Relaxed structures: C2/m Nb6C5(110) on Cmcm Y3Ge4(001)

3 cells of Nb6C5(110) on 4 of Y3Ge4(001), with [1-1-2] along [100]; the film is strained by +0.5% and −2.8% in the plane and +1.0% along its normal. The learned potential PET-MAD placed the film on the substrate, for up to three pairs of terminations. DFT then relaxed up to 6 Å on each side of the interface, with the rest of the substrate held and the rest of the film rigid, and the same atoms of each slab alone.

The interface (45 C, 32 Ge, 54 Nb and 24 Y atoms), relaxed in r2SCAN+rVV10:
155
Lattice="8.1328 0 0 4.0664 10.6334 0 0 0 40.32" pbc="T T F"
Ge 2.034 4.736 6.579
Ge 6.101 4.736 6.579
Ge 4.068 10.053 6.579
Ge 8.134 10.053 6.579
Y 2.034 1.754 7.681
Y 6.1 1.754 7.681
Y 4.067 7.071 7.681
Y 8.133 7.071 7.681
Ge 4.062 4.052 7.919
Ge 8.128 4.052 7.919
Ge 6.095 9.369 7.919
Ge 10.161 9.369 7.919
Ge 4.069 2.366 9.841
Ge 8.136 2.366 9.841
Ge 6.103 7.683 9.841
Ge 10.169 7.683 9.841
Y 2.032 4.817 9.939
Y 6.098 4.817 9.939
Y 4.065 10.134 9.939
Y 8.131 10.134 9.939
Ge 4.066 4.041 11.893
Ge 8.133 4.041 11.893
Ge 6.1 9.358 11.893
Ge 10.166 9.358 11.893
Y 2.033 1.802 12.067
Y 6.1 1.802 12.067
Y 4.066 7.119 12.067
Y 8.133 7.119 12.067
Ge 0 0 13.44
Ge 4.066 0 13.44
Ge 2.033 5.317 13.44
Ge 6.1 5.317 13.44
Y 4.054 3.486 14.795
Y 8.082 3.492 14.845
Y 6.115 8.913 14.846
Ge 8.017 6.644 14.942
Y 10.133 8.855 14.851
Ge 4.259 6.608 14.967
Ge 6.07 1.196 15.06
Ge 1.989 1.258 15.142
Y 10.227 5.777 16.521
Ge 5.979 2.886 16.918
Ge 4.089 8.149 17.025
Ge 8.06 8.277 16.955
Ge 1.941 2.934 17.097
Y 6.194 5.806 17.103
Y 8.039 0.428 17.232
Y 3.996 0.659 17.374
Ge 8.506 4.893 18.535
Y 9.845 7.667 19.113
Ge 4.409 6.813 19.206
Ge 9.864 10.487 19.461
Y 6.715 2.716 19.605
Ge 1.696 0.895 19.654
Y 2.977 4.169 19.693
Y 6.886 8.436 19.827
Nb 4.088 8.956 21.048
Nb 4.137 1.567 21.084
Nb 8.216 5.292 21.063
C 4.75 3.659 21.194
C 8.676 7.4 21.24
C 0.537 0.317 21.393
Nb 5.258 5.852 21.765
Nb 1.185 2.367 21.91
Nb 9.31 9.453 21.902
C 1.76 4.532 21.982
C 5.765 8.087 22.023
C 5.809 0.973 22.157
Nb 10.398 6.612 22.544
Nb 6.341 3.038 22.627
Nb 6.335 10.161 22.589
C 6.96 5.239 22.847
C 11.053 8.784 22.841
C 2.912 1.671 22.879
Nb 3.52 3.83 23.086
Nb 7.528 7.411 23.106
Nb 7.557 0.322 23.195
C 4.098 5.939 23.553
C 8.161 2.405 23.669
C 8.127 9.472 23.665
Nb 4.566 8.09 23.939
Nb 4.556 1 24.016
Nb 8.636 4.563 23.962
C 5.22 3.104 24.41
C 9.302 6.652 24.362
C 5.23 10.189 24.419
Nb 1.712 1.603 24.797
Nb 5.755 5.149 24.757
Nb 9.833 8.673 24.79
Nb 7.05 2.466 25.549
Nb 2.99 5.996 25.511
Nb 7.045 9.537 25.544
C 3.504 0.94 25.942
C 7.57 4.503 25.914
C 3.513 8.027 25.918
Nb 4.165 3.033 26.359
Nb 8.232 6.577 26.359
Nb 4.165 10.121 26.359
C 8.73 1.653 26.686
C 4.664 5.197 26.686
C 8.73 8.742 26.686
Nb 5.233 0.208 27.15
Nb 9.3 3.752 27.15
Nb 5.233 7.297 27.15
C 5.84 2.359 27.444
C 9.907 5.903 27.444
C 5.84 9.448 27.444
Nb 2.375 0.971 27.744
Nb 6.441 4.516 27.744
Nb 10.508 8.06 27.744
C 2.947 3.069 28.206
C 7.013 6.613 28.206
C 11.079 10.158 28.206
Nb 7.513 1.688 28.537
Nb 3.447 5.232 28.537
Nb 7.513 8.777 28.537
C 4.11 0.236 28.962
C 8.176 3.78 28.962
C 4.11 7.325 28.962
Nb 4.626 2.288 29.351
Nb 8.692 5.833 29.351
Nb 4.626 9.377 29.351
Nb 1.845 3.137 30.104
Nb 5.911 6.682 30.104
Nb 9.978 10.226 30.104
C 6.471 1.622 30.506
C 2.405 5.167 30.506
C 6.471 8.711 30.506
Nb 3.062 0.158 30.887
Nb 7.128 3.703 30.887
Nb 3.062 7.247 30.887
C 3.522 2.344 31.276
C 7.588 5.889 31.276
C 11.654 9.433 31.276
Nb 8.253 0.874 31.739
Nb 4.187 4.418 31.739
Nb 8.253 7.963 31.739
C 8.789 3.019 32.057
C 4.723 6.563 32.057
C 8.789 10.107 32.057
Nb 5.358 1.656 32.278
Nb 9.425 5.2 32.278
Nb 5.358 8.745 32.278
C 1.866 0.176 32.882
C 5.932 3.721 32.882
C 9.998 7.265 32.882
Nb 2.409 2.387 32.999
Nb 6.476 5.931 32.999
Nb 10.542 9.476 32.999
C 7.006 0.956 33.503
C 2.939 4.5 33.503
C 7.006 8.045 33.503
Nb 7.536 2.912 33.781
Nb 3.47 6.456 33.781
Nb 7.536 10.001 33.781

The strained slab of C2/m Nb6C5(110) alone (45 C and 54 Nb atoms), relaxed in r2SCAN+rVV10:
99
Lattice="8.1328 0 0 4.0664 10.6334 0 0 0 25.92" pbc="T T F"
Nb 4.106 1.882 6.63
Nb 8.172 5.426 6.63
Nb 4.106 8.971 6.63
C 0.569 0.279 6.892
C 4.636 3.824 6.892
C 8.702 7.368 6.892
Nb 1.119 2.436 7.414
Nb 5.185 5.981 7.414
Nb 9.251 9.525 7.414
C 5.717 1.073 7.529
C 9.784 4.617 7.529
C 5.717 8.162 7.529
Nb 6.304 3.126 8.103
Nb 10.37 6.67 8.103
Nb 6.304 10.214 8.103
C 2.857 1.765 8.353
C 6.924 5.309 8.353
C 10.99 8.854 8.353
Nb 7.484 0.375 8.665
Nb 3.417 3.92 8.665
Nb 7.484 7.464 8.665
C 8.125 2.465 9.128
C 4.059 6.009 9.128
C 8.125 9.553 9.128
Nb 4.523 1.094 9.515
Nb 8.589 4.639 9.514
Nb 4.523 8.183 9.515
C 5.182 3.182 9.907
C 9.249 6.726 9.907
C 5.183 10.271 9.907
Nb 1.669 1.666 10.287
Nb 5.735 5.21 10.287
Nb 9.802 8.755 10.287
Nb 7.01 2.514 11.044
Nb 2.944 6.058 11.044
Nb 7.01 9.602 11.044
C 3.467 1.01 11.444
C 7.533 4.554 11.444
C 3.467 8.099 11.444
Nb 4.134 3.101 11.873
Nb 8.201 6.646 11.873
Nb 4.134 10.19 11.873
C 8.699 1.721 12.2
C 4.633 5.266 12.2
C 8.699 8.81 12.2
Nb 5.202 0.276 12.665
Nb 9.268 3.821 12.665
Nb 5.202 7.365 12.665
C 5.809 2.428 12.958
C 9.875 5.972 12.958
C 5.809 9.517 12.958
Nb 2.344 1.04 13.258
Nb 6.41 4.584 13.258
Nb 10.476 8.129 13.258
C 2.915 3.137 13.72
C 6.982 6.682 13.72
C 11.048 10.226 13.72
Nb 7.482 1.756 14.052
Nb 3.416 5.301 14.052
Nb 7.482 8.845 14.052
C 4.079 0.304 14.476
C 8.145 3.849 14.476
C 4.079 7.393 14.476
Nb 4.595 2.357 14.865
Nb 8.661 5.901 14.865
Nb 4.595 9.446 14.865
Nb 1.814 3.206 15.618
Nb 5.88 6.75 15.618
Nb 9.946 10.295 15.618
C 6.44 1.691 16.02
C 2.373 5.235 16.02
C 6.44 8.78 16.02
Nb 3.03 0.227 16.401
Nb 7.097 3.771 16.401
Nb 3.03 7.316 16.401
C 3.49 2.413 16.791
C 7.557 5.957 16.791
C 11.623 9.502 16.791
Nb 8.222 0.943 17.253
Nb 4.155 4.487 17.253
Nb 8.222 8.031 17.253
C 8.758 3.087 17.571
C 4.692 6.632 17.571
C 8.758 10.176 17.571
Nb 5.327 1.724 17.792
Nb 9.393 5.269 17.792
Nb 5.327 8.813 17.792
C 1.834 0.245 18.396
C 5.901 3.789 18.396
C 9.967 7.334 18.396
Nb 2.378 2.455 18.513
Nb 6.445 6 18.513
Nb 10.511 9.544 18.513
C 6.974 1.024 19.018
C 2.908 4.569 19.018
C 6.974 8.113 19.018
Nb 7.505 2.98 19.295
Nb 3.438 6.524 19.295
Nb 7.505 10.069 19.295

The interface (45 C, 32 Ge, 54 Nb and 24 Y atoms), relaxed in r2SCAN+rVV10:
155
Lattice="8.1328 0 0 4.0664 10.6334 0 0 0 40.32" pbc="T T F"
Ge 4.068 2.484 6.869
Ge 8.134 2.484 6.869
Y 2.034 4.714 6.935
Y 6.1 4.714 6.935
Ge 6.101 7.801 6.869
Ge 10.167 7.801 6.869
Y 4.067 10.031 6.935
Y 8.133 10.031 6.935
Ge 4.065 3.986 8.922
Ge 8.131 3.986 8.922
Ge 6.098 9.303 8.922
Ge 10.164 9.303 8.922
Y 2.034 1.742 9.091
Y 6.1 1.742 9.091
Y 4.067 7.059 9.091
Y 8.133 7.059 9.091
Ge 2.033 5.274 10.443
Ge 6.099 5.274 10.443
Ge 4.066 10.59 10.443
Ge 8.133 10.59 10.443
Y 4.066 3.515 11.854
Y 8.133 3.515 11.854
Y 6.1 8.832 11.854
Y 10.166 8.832 11.854
Ge 2.033 1.276 12.029
Ge 6.1 1.276 12.029
Ge 4.066 6.592 12.029
Ge 8.133 6.592 12.029
Y 4.066 0.484 14.033
Y 8.133 0.484 14.033
Ge 2.033 2.901 14.033
Ge 6.1 2.901 14.033
Y 6.1 5.801 14.033
Y 10.166 5.801 14.033
Ge 4.066 8.218 14.033
Ge 8.133 8.218 14.033
Ge 8.298 6.62 15.983
Ge 5.913 1.322 16.141
Ge 3.952 6.601 16.056
Y 6.001 8.745 16.124
Ge 2.252 1.185 16.223
Y 10.199 8.907 16.219
Y 8.137 3.512 16.281
Y 4.054 3.6 16.379
Ge 8.065 0.467 17.127
Ge 6.18 5.74 17.055
Ge 7.451 10.207 18.082
Ge 2.144 4.941 18.174
Y 8.285 7.395 18.824
Ge 4.952 9.499 18.876
Ge 7.932 4.493 19.107
Y 1.684 1.958 19.184
Ge 10.872 8.203 19.227
Y 5.687 0.191 19.532
Ge 4.441 3.54 19.495
Y 5.378 6.677 19.672
Nb 2.64 6.011 20.761
Nb 6.79 9.737 20.799
Nb 6.816 2.769 20.884
C 7.235 7.62 21.02
C 7.366 0.726 21.078
C 3.155 3.971 21.092
Nb 3.841 9.144 21.539
Nb 3.852 1.983 21.692
Nb 7.883 5.537 21.651
C 4.321 6.898 21.839
C 8.493 10.484 21.764
C 8.459 3.393 21.936
Nb 8.997 8.387 22.257
Nb 0.873 1.329 22.382
Nb 4.913 4.825 22.351
C 9.617 6.21 22.593
C 5.567 9.775 22.595
C 5.579 2.692 22.666
Nb 6.162 0.522 22.893
Nb 2.081 4.041 22.941
Nb 6.125 7.605 22.869
C 10.807 9.056 23.349
C 2.692 1.958 23.445
C 6.711 5.533 23.403
Nb 3.132 6.899 23.697
Nb 7.231 10.424 23.731
Nb 7.221 3.358 23.792
C 7.887 8.348 24.124
C 7.883 1.265 24.177
C 3.813 4.812 24.179
Nb 8.409 6.331 24.537
Nb 4.346 9.858 24.536
Nb 4.361 2.764 24.568
Nb 1.577 1.9 25.316
Nb 5.634 5.46 25.304
Nb 9.711 8.989 25.273
C 6.156 3.424 25.712
C 10.223 6.962 25.682
C 6.163 10.492 25.68
Nb 6.82 1.332 26.125
Nb 2.753 4.876 26.125
Nb 6.82 8.421 26.125
C 3.252 2.711 26.451
C 7.318 6.256 26.451
C 11.385 9.8 26.451
Nb 3.821 0.612 26.916
Nb 7.888 4.156 26.916
Nb 3.821 7.701 26.916
C 8.495 2.005 27.21
C 4.428 5.55 27.21
C 8.495 9.094 27.21
Nb 5.029 3.393 27.509
Nb 9.096 6.938 27.509
Nb 5.029 10.482 27.509
C 5.601 1.295 27.971
C 9.667 4.84 27.971
C 5.601 8.384 27.971
Nb 2.035 2.676 28.303
Nb 6.101 6.221 28.303
Nb 10.168 9.765 28.303
C 2.698 0.584 28.727
C 6.764 4.128 28.727
C 10.831 7.673 28.727
Nb 7.28 2.076 29.116
Nb 3.214 5.62 29.116
Nb 7.28 9.165 29.116
Nb 4.499 1.227 29.869
Nb 8.566 4.771 29.869
Nb 4.499 8.316 29.869
C 9.125 2.742 30.271
C 5.059 6.286 30.271
C 9.125 9.831 30.271
Nb 1.649 0.662 30.652
Nb 5.716 4.206 30.652
Nb 9.782 7.751 30.652
C 6.176 2.02 31.042
C 10.242 5.564 31.042
C 6.176 9.109 31.042
Nb 2.775 3.49 31.504
Nb 6.841 7.035 31.504
Nb 10.907 10.579 31.504
C 3.311 1.346 31.822
C 7.377 4.89 31.822
C 3.311 8.434 31.822
Nb 8.012 2.708 32.043
Nb 3.946 6.253 32.043
Nb 8.012 9.797 32.043
C 0.454 0.643 32.648
C 4.52 4.188 32.648
C 8.586 7.732 32.648
Nb 5.064 1.977 32.765
Nb 9.13 5.522 32.765
Nb 5.064 9.066 32.765
C 1.527 3.408 33.269
C 5.593 6.953 33.269
C 9.66 10.497 33.269
Nb 2.058 1.453 33.546
Nb 6.124 4.997 33.546
Nb 10.19 8.542 33.546

The interface (45 C, 32 Ge, 54 Nb and 24 Y atoms), relaxed in r2SCAN+rVV10:
155
Lattice="8.1328 0 0 4.0664 10.6334 0 0 0 40.96" pbc="T T F"
Ge 2.034 4.736 6.713
Ge 6.101 4.736 6.713
Ge 4.068 10.053 6.713
Ge 8.134 10.053 6.713
Y 2.034 1.754 7.814
Y 6.1 1.754 7.814
Y 4.067 7.071 7.814
Y 8.133 7.071 7.814
Ge 4.062 4.052 8.052
Ge 8.128 4.052 8.052
Ge 6.095 9.369 8.052
Ge 10.161 9.369 8.052
Ge 4.069 2.366 9.974
Ge 8.136 2.366 9.974
Ge 6.103 7.683 9.974
Ge 10.169 7.683 9.974
Y 2.032 4.817 10.073
Y 6.098 4.817 10.073
Y 4.065 10.134 10.073
Y 8.131 10.134 10.073
Ge 4.066 4.041 12.026
Ge 8.133 4.041 12.026
Ge 6.1 9.358 12.026
Ge 10.166 9.358 12.026
Y 2.033 1.802 12.2
Y 6.1 1.802 12.2
Y 4.066 7.119 12.2
Y 8.133 7.119 12.2
Ge 0 0 13.574
Ge 4.066 0 13.574
Ge 2.033 5.317 13.574
Ge 6.1 5.317 13.574
Y 4.071 3.475 14.932
Y 8.083 3.474 14.978
Y 10.141 8.849 14.983
Y 6.122 8.901 14.967
Ge 4.26 6.592 15.102
Ge 8.014 6.625 15.076
Ge 6.084 1.198 15.202
Ge 2.023 1.252 15.27
Y 10.218 5.759 16.654
Ge 5.987 2.883 17.078
Ge 4.115 8.138 17.15
Ge 8.071 8.273 17.07
Ge 1.925 2.915 17.234
Y 6.184 5.79 17.238
Y 8.08 0.402 17.333
Y 4.048 0.641 17.491
Ge 8.49 5.045 18.722
Y 9.888 7.733 19.207
Ge 4.423 6.863 19.358
Ge 9.93 10.532 19.607
Ge 1.804 1.04 19.689
Y 7.006 2.624 19.72
Y 2.967 4.21 19.828
Y 6.901 8.449 19.935
Nb 4.224 1.687 21.246
Nb 8.256 5.391 21.243
Nb 4.12 9.073 21.211
C 4.799 3.743 21.308
C 8.728 7.466 21.371
C 0.583 0.419 21.488
Nb 5.242 5.879 21.844
Nb 1.199 2.393 22.008
Nb 9.307 9.467 21.983
C 1.802 4.616 22.128
C 5.794 8.177 22.153
C 5.856 1.075 22.304
Nb 10.478 6.736 22.565
Nb 6.388 10.292 22.61
Nb 6.385 3.199 22.683
C 2.933 1.757 22.993
C 6.961 5.326 22.969
C 11.055 8.861 22.97
Nb 3.426 3.945 23.293
Nb 7.439 7.52 23.27
Nb 7.488 0.439 23.383
C 4.085 6.021 23.695
C 8.149 2.496 23.796
C 8.113 9.56 23.783
Nb 8.675 4.526 24.125
Nb 4.589 8.041 24.084
Nb 4.585 0.942 24.162
Nb 1.828 1.837 24.919
Nb 5.885 5.376 24.88
Nb 9.955 8.899 24.909
C 6.413 0.311 25.303
C 2.364 3.872 25.265
C 6.412 7.409 25.262
Nb 7.075 2.44 25.739
Nb 3.01 5.966 25.71
Nb 7.063 9.497 25.732
C 7.572 4.589 26.038
C 3.51 8.122 26.036
C 3.502 1.032 26.06
Nb 4.067 3.132 26.513
Nb 8.131 6.67 26.514
Nb 4.066 10.213 26.512
C 8.748 1.752 26.801
C 4.682 5.296 26.801
C 8.748 8.84 26.801
Nb 5.283 0.363 27.1
Nb 9.349 3.908 27.1
Nb 5.283 7.452 27.1
C 5.854 2.461 27.563
C 9.921 6.006 27.563
C 5.854 9.55 27.563
Nb 2.288 1.081 27.894
Nb 6.355 4.625 27.894
Nb 10.421 8.169 27.894
C 2.937 3.18 28.328
C 7.004 6.724 28.328
C 11.07 10.269 28.328
Nb 7.53 1.672 28.709
Nb 3.464 5.216 28.709
Nb 7.53 8.761 28.709
Nb 4.746 2.528 29.468
Nb 8.812 6.072 29.468
Nb 4.746 9.617 29.468
C 1.221 1.033 29.855
C 5.287 4.578 29.855
C 9.354 8.122 29.855
Nb 1.853 3.142 30.29
Nb 5.92 6.687 30.29
Nb 9.986 10.231 30.29
C 6.446 1.735 30.61
C 2.38 5.279 30.61
C 6.446 8.823 30.61
Nb 2.975 0.28 30.997
Nb 7.042 3.824 30.997
Nb 2.975 7.369 30.997
C 3.563 2.441 31.399
C 7.629 5.985 31.399
C 11.696 9.53 31.399
Nb 8.258 1.049 31.678
Nb 4.192 4.593 31.678
Nb 8.258 8.138 31.678
C 8.787 3.156 32.192
C 4.721 6.7 32.192
C 8.787 10.245 32.192
Nb 5.267 1.775 32.469
Nb 9.333 5.319 32.469
Nb 5.267 8.864 32.469
C 1.841 0.329 32.927
C 5.907 3.873 32.927
C 9.974 7.418 32.927
Nb 2.445 2.331 33.177
Nb 6.511 5.875 33.177
Nb 10.577 9.42 33.177
Nb 7.61 3.265 33.896
Nb 3.544 6.81 33.896
Nb 7.61 10.354 33.896
C 4.019 1.56 34.282
C 8.085 5.105 34.282
C 4.019 8.649 34.282

The strained slab of C2/m Nb6C5(110) alone (45 C and 54 Nb atoms), relaxed in r2SCAN+rVV10:
99
Lattice="8.1328 0 0 4.0664 10.6334 0 0 0 26.88" pbc="T T F"
Nb 4.199 1.9 6.953
Nb 8.265 5.445 6.953
Nb 4.199 8.989 6.953
C 0.668 0.318 7.139
C 4.734 3.862 7.139
C 8.8 7.407 7.139
Nb 1.147 2.373 7.644
Nb 5.213 5.918 7.644
Nb 9.28 9.462 7.644
C 5.819 1.083 7.798
C 9.885 4.627 7.798
C 5.819 8.172 7.798
Nb 6.426 3.191 8.27
Nb 10.493 6.736 8.27
Nb 6.426 10.28 8.27
C 2.919 1.792 8.62
C 6.985 5.336 8.62
C 11.052 8.881 8.62
Nb 7.458 0.42 8.958
Nb 3.391 3.964 8.958
Nb 7.458 7.509 8.958
C 8.17 2.474 9.403
C 4.104 6.019 9.403
C 8.17 9.563 9.403
Nb 4.606 0.984 9.799
Nb 8.672 4.528 9.798
Nb 4.606 8.073 9.798
Nb 1.845 1.831 10.544
Nb 5.912 5.375 10.544
Nb 9.978 8.919 10.544
C 6.431 0.322 10.935
C 2.365 3.866 10.935
C 6.431 7.41 10.935
Nb 7.091 2.425 11.379
Nb 3.024 5.969 11.379
Nb 7.091 9.514 11.379
C 3.517 1.033 11.704
C 7.583 4.578 11.704
C 3.517 8.122 11.704
Nb 4.085 3.131 12.168
Nb 8.151 6.676 12.168
Nb 4.085 10.22 12.168
C 8.766 1.751 12.455
C 4.699 5.296 12.455
C 8.766 8.84 12.455
Nb 5.301 0.363 12.755
Nb 9.367 3.908 12.755
Nb 5.301 7.452 12.755
C 5.872 2.461 13.217
C 9.939 6.005 13.217
C 5.872 9.55 13.217
Nb 2.306 1.08 13.548
Nb 6.373 4.625 13.548
Nb 10.439 8.169 13.548
C 2.955 3.179 13.982
C 7.022 6.724 13.982
C 11.088 10.268 13.982
Nb 7.548 1.672 14.363
Nb 3.482 5.216 14.363
Nb 7.548 8.761 14.363
Nb 4.764 2.528 15.122
Nb 8.83 6.072 15.122
Nb 4.764 9.617 15.122
C 1.239 1.033 15.509
C 5.305 4.577 15.509
C 9.371 8.122 15.509
Nb 1.871 3.142 15.944
Nb 5.937 6.687 15.944
Nb 10.004 10.231 15.944
C 6.464 1.734 16.264
C 2.398 5.279 16.264
C 6.464 8.823 16.264
Nb 2.993 0.28 16.651
Nb 7.059 3.824 16.651
Nb 2.993 7.369 16.651
C 3.58 2.441 17.053
C 7.647 5.985 17.053
C 11.713 9.53 17.053
Nb 8.276 1.049 17.332
Nb 4.21 4.593 17.332
Nb 8.276 8.137 17.332
C 8.805 3.155 17.846
C 4.739 6.7 17.846
C 8.805 10.244 17.846
Nb 5.285 1.775 18.123
Nb 9.351 5.319 18.123
Nb 5.285 8.864 18.123
C 1.859 0.329 18.582
C 5.925 3.873 18.582
C 9.992 7.418 18.582
Nb 2.462 2.331 18.831
Nb 6.529 5.875 18.831
Nb 10.595 9.42 18.831
Nb 7.628 3.265 19.55
Nb 3.561 6.809 19.55
Nb 7.628 10.354 19.55
C 4.037 1.56 19.936
C 8.103 5.104 19.936
C 4.037 8.649 19.936
